Relaxed crystal structures

Li2Co3FeO8 (R-3m), relaxed in r2SCAN:
{"group": "R-3m", "cell": {"a": 5.645, "c": 13.721}, "sites": [["Li", "6c", 0, 0, 0.3726], ["Co", "9d", 0.5, 0, 0.5], ["Fe", "3a", 0, 0, 0], ["O", "6c", 0, 0, 0.2359], ["O", "18h", 0.1478, 0.8522, 0.086]]}

LiFe5O8 (F-43m), relaxed in r2SCAN:
{"group": "F-43m", "cell": {"a": 8.363}, "sites": [["Li", "4a", 0, 0, 0], ["Fe", "4c", 0.25, 0.25, 0.25], ["Fe", "16e", 0.628, 0.628, 0.628], ["O", "16e", 0.381, 0.381, 0.381], ["O", "16e", 0.8653, 0.8653, 0.8653]]}

Li4CoFe3O8 (R-3m), relaxed in r2SCAN:
{"group": "R-3m", "cell": {"a": 5.863, "c": 14.095}, "sites": [["Li", "9e", 0.5, 0, 0], ["Li", "3b", 0, 0, 0.5], ["Fe", "9d", 0.5, 0, 0.5], ["Co", "3a", 0, 0, 0], ["O", "6c", 0, 0, 0.2447], ["O", "18h", 0.1547, 0.8453, 0.0824]]}

LiFeO2 (C2/c), relaxed in r2SCAN:
{"group": "C2/c", "cell": {"a": 8.56, "b": 11.523, "c": 5.193, "beta": 146.15}, "sites": [["Fe", "4e", 0, 0.0574, 0.25], ["Fe", "4e", 0, 0.3174, 0.25], ["Li", "4e", 0, 0.5687, 0.25], ["Li", "4e", 0, 0.8065, 0.25], ["O", "8f", 0.2379, 0.0619, 0.2496], ["O", "8f", 0.2461, 0.3134, 0.2694]]}

LiFeO2 (Fd-3m), relaxed in r2SCAN:
{"group": "Fd-3m", "origin": 2, "cell": {"a": 8.334}, "sites": [["Li", "16c", 0, 0, 0], ["Fe", "16d", 0.5, 0.5, 0.5], ["O", "32e", 0.2568, 0.2568, 0.2568]]}

Li4CoFeO6 (Cm), relaxed in r2SCAN:
{"group": "Cm", "cell": {"a": 5.533, "b": 9.212, "c": 4.992, "beta": 89.49}, "sites": [["Li", "4b", 0.34, 0.1683, 0], ["Li", "4b", 0.669, 0.1671, 0.4948], ["Co", "2a", 0.1857, 0, 0.4968], ["Fe", "2a", 0.8315, 0, -0.0006], ["O", "4b", 0.3332, 0.1581, 0.3913], ["O", "4b", 0.676, 0.1475, 0.8871], ["O", "2a", 0.1411, 0, 0.8624], ["O", "2a", 0.876, 0, 0.3586]]}

LiFeO2 (Cccm), relaxed in r2SCAN:
{"group": "Cccm", "cell": {"a": 8.501, "b": 5.778, "c": 5.814}, "sites": [["Fe", "4a", 0, 0, 0.25], ["Li", "4b", 0, 0.5, 0.25], ["Fe", "4e", 0.25, 0.25, 0], ["Li", "4f", 0.25, 0.75, 0], ["O", "8g", 0.2398, 0, 0.25], ["O", "8l", 0.0152, 0.2404, 0]]}
